Relaxed structures: Fm-3m Ir(111) on I-42m NiSi3P4(102)

12 cells of Ir(111) on 1 of NiSi3P4(102), with [10-1] along [010]; the film is strained by +3.7% and −4.9% in the plane and +0.4% along its normal. The learned potential PET-MAD placed the film on the substrate, for up to three pairs of terminations. DFT then relaxed up to 6 Å on each side of the interface, with the rest of the substrate held and the rest of the film rigid, and the same atoms of each slab alone.

The interface (Ir72Ni13P52Si39), relaxed in r2SCAN+rVV10:
176
Lattice="5.1548 0 0 0 14.6 0 0 0 50.4" pbc="T T F"
P 1.194 1.849 7.376
P 1.347 5.435 7.96
P 1.139 9.335 8.048
P 1.273 12.862 8.13
Si 0.593 3.485 8.686
Ni 0.561 7.343 8.681
Si 0.567 0.312 8.765
Si 0.396 11.056 9.233
Ni 2.15 1.862 9.68
Si 2.522 5.512 9.799
P 3.929 7.311 9.834
Si 2.401 8.995 9.811
P 3.768 0.256 9.895
P 3.755 3.537 9.866
Si 2.579 12.913 9.925
P 3.577 10.94 10.141
Ni 0.059 11.024 11.605
Si 5.069 0.112 11.741
P 1.27 1.906 11.698
Si 5.077 3.7 11.698
Si 0.009 7.294 11.729
P 1.344 5.462 11.804
P 1.24 9.179 11.756
P 1.217 12.854 11.764
P 3.823 3.772 13.546
P 3.91 11.01 13.485
P 3.91 0.03 13.638
Si 2.577 1.87 13.561
Ni 2.577 5.52 13.561
P 3.823 7.268 13.576
Si 2.577 9.17 13.561
Si 2.577 12.82 13.561
P 1.332 5.53 15.309
Ni 0 0.04 15.386
P 1.245 1.788 15.401
Si 0 3.69 15.386
Si 0 7.34 15.386
Si 0 10.99 15.386
P 1.245 12.892 15.371
P 1.332 9.15 15.463
P 3.91 0.05 17.134
Si 2.577 1.86 17.211
Si 2.577 5.51 17.211
P 3.823 7.412 17.196
Ni 2.577 9.16 17.211
P 3.823 10.908 17.226
Si 2.577 12.81 17.211
P 3.91 3.67 17.288
Si 0 0.03 19.036
P 1.245 1.932 19.021
Ni 0 3.68 19.036
Si 0 7.33 19.036
P 1.332 9.17 18.959
Si 0 10.98 19.036
P 1.245 5.428 19.051
P 1.332 12.79 19.113
P 3.91 3.69 20.784
P 3.823 11.052 20.846
Si 2.577 1.85 20.861
Si 2.577 5.5 20.861
P 3.91 7.31 20.938
Si 2.577 9.15 20.861
Ni 2.577 12.8 20.861
P 3.823 14.548 20.876
P 1.332 12.81 22.609
Si 0 0.02 22.686
Si 0 3.67 22.686
P 1.245 5.572 22.671
Ni 0 7.32 22.686
P 1.245 9.068 22.701
Si 0 10.97 22.686
P 1.332 1.83 22.763
P 3.91 7.33 24.434
P 3.823 0.092 24.496
Ni 2.577 1.84 24.511
P 3.823 3.588 24.526
Si 2.577 5.49 24.511
Si 2.577 9.14 24.511
Si 2.577 12.79 24.511
P 3.91 10.95 24.588
P 1.339 1.849 26.261
Si 5.135 7.288 26.35
P 1.179 9.217 26.259
Ni 0.01 11 26.295
Si 0.029 14.596 26.327
Si 5.12 3.655 26.395
P 1.319 5.454 26.436
P 1.27 12.725 26.354
Si 2.571 9.148 28.006
P 3.868 10.993 27.992
Si 2.68 1.795 28.104
P 3.729 7.211 28.128
Si 2.534 12.78 28.215
P 3.82 3.76 28.253
Ni 2.465 5.476 28.258
P 4.014 14.536 28.278
P 1.149 9.277 29.707
P 1.508 1.707 29.985
Ni 0.189 14.561 29.978
Si 4.734 7.776 30.051
Si 4.418 10.633 30.146
Si 0.026 3.421 30.162
P 1.751 5.732 30.244
P 1.377 12.643 30.22
Ir 2.809 11.579 31.756
Ir 2.744 1.8 31.934
Ir 0.223 6.587 31.883
Ir 4.024 9.073 31.903
Ir 0.138 1.732 32.01
Ir 1.51 4.217 31.959
Ir 2.814 6.684 32.022
Ir 1.49 9.13 32.023
Ir 0.227 11.571 32.036
Ir 4.059 4.22 32.053
Ir 1.509 13.999 32.071
Ir 4.064 13.988 32.1
Ir 4.046 0.975 34.239
Ir 2.765 3.41 34.237
Ir 1.505 5.852 34.245
Ir 4.084 5.859 34.234
Ir 0.187 8.274 34.202
Ir 2.763 8.303 34.238
Ir 1.491 10.72 34.23
Ir 4.061 10.732 34.221
Ir 1.478 1.007 34.254
Ir 0.185 3.421 34.253
Ir 2.768 13.129 34.263
Ir 0.188 13.159 34.287
Ir 0.201 4.99 36.443
Ir 1.481 7.42 36.443
Ir 0.198 9.843 36.437
Ir 0.2 0.129 36.469
Ir 2.771 0.117 36.455
Ir 4.054 2.542 36.455
Ir 1.479 2.572 36.472
Ir 2.783 4.978 36.458
Ir 4.06 7.423 36.46
Ir 2.775 9.86 36.455
Ir 1.487 12.279 36.459
Ir 4.066 12.282 36.471
Ir 0.196 1.707 38.682
Ir 2.774 1.707 38.682
Ir 1.485 4.14 38.682
Ir 4.062 4.14 38.682
Ir 0.196 6.573 38.682
Ir 2.774 6.573 38.682
Ir 1.485 9.007 38.682
Ir 4.062 9.007 38.682
Ir 0.196 11.44 38.682
Ir 2.774 11.44 38.682
Ir 1.485 13.873 38.682
Ir 4.062 13.873 38.682
Ir 1.488 0.855 40.883
Ir 4.065 0.855 40.883
Ir 0.199 3.288 40.883
Ir 2.777 3.288 40.883
Ir 1.488 5.721 40.883
Ir 4.065 5.721 40.883
Ir 0.199 8.155 40.883
Ir 2.777 8.155 40.883
Ir 1.488 10.588 40.883
Ir 4.065 10.588 40.883
Ir 0.199 13.021 40.883
Ir 2.777 13.021 40.883
Ir 0.201 0.006 43.056
Ir 2.778 0.006 43.056
Ir 1.489 2.439 43.056
Ir 4.067 2.439 43.056
Ir 0.201 4.873 43.056
Ir 2.778 4.873 43.056
Ir 1.489 7.306 43.056
Ir 4.067 7.306 43.056
Ir 0.201 9.739 43.056
Ir 2.778 9.739 43.056
Ir 1.489 12.173 43.056
Ir 4.067 12.173 43.056

The strained slab of Fm-3m Ir(111) alone (Ir72), relaxed in r2SCAN+rVV10:
72
Lattice="5.1548 0 0 0 14.6 0 0 0 24" pbc="T T F"
Ir 0.169 1.854 6.494
Ir 2.746 1.854 6.495
Ir 1.457 4.287 6.495
Ir 4.035 4.287 6.494
Ir 0.169 6.72 6.495
Ir 2.746 6.721 6.494
Ir 1.457 9.155 6.495
Ir 4.035 9.153 6.494
Ir 0.169 11.587 6.495
Ir 2.746 11.587 6.494
Ir 1.457 14.021 6.495
Ir 4.035 14.02 6.494
Ir 1.458 0.978 8.673
Ir 4.035 0.978 8.672
Ir 0.169 3.411 8.672
Ir 2.746 3.412 8.673
Ir 1.458 5.845 8.673
Ir 4.035 5.845 8.672
Ir 0.169 8.278 8.672
Ir 2.746 8.278 8.672
Ir 1.458 10.711 8.673
Ir 4.035 10.711 8.672
Ir 0.169 13.145 8.672
Ir 2.746 13.145 8.673
Ir 0.169 0.127 10.882
Ir 2.746 0.127 10.882
Ir 1.458 2.56 10.882
Ir 4.035 2.56 10.882
Ir 0.169 4.993 10.882
Ir 2.746 4.993 10.882
Ir 1.458 7.427 10.882
Ir 4.035 7.426 10.882
Ir 0.169 9.86 10.882
Ir 2.746 9.86 10.882
Ir 1.458 12.293 10.882
Ir 4.035 12.293 10.882
Ir 0.168 1.731 13.116
Ir 2.745 1.731 13.116
Ir 1.456 4.164 13.116
Ir 4.034 4.164 13.116
Ir 0.168 6.597 13.116
Ir 2.745 6.597 13.116
Ir 1.456 9.031 13.116
Ir 4.034 9.031 13.116
Ir 0.168 11.464 13.116
Ir 2.745 11.464 13.116
Ir 1.456 13.897 13.116
Ir 4.034 13.897 13.116
Ir 1.46 0.879 15.317
Ir 4.037 0.879 15.317
Ir 0.171 3.312 15.317
Ir 2.748 3.312 15.317
Ir 1.46 5.745 15.317
Ir 4.037 5.745 15.317
Ir 0.171 8.179 15.317
Ir 2.748 8.179 15.317
Ir 1.46 10.612 15.317
Ir 4.037 10.612 15.317
Ir 0.171 13.045 15.317
Ir 2.748 13.045 15.317
Ir 0.172 0.03 17.49
Ir 2.75 0.03 17.49
Ir 1.461 2.463 17.49
Ir 4.038 2.463 17.49
Ir 0.172 4.897 17.49
Ir 2.75 4.897 17.49
Ir 1.461 7.33 17.49
Ir 4.038 7.33 17.49
Ir 0.172 9.763 17.49
Ir 2.75 9.763 17.49
Ir 1.461 12.197 17.49
Ir 4.038 12.197 17.49
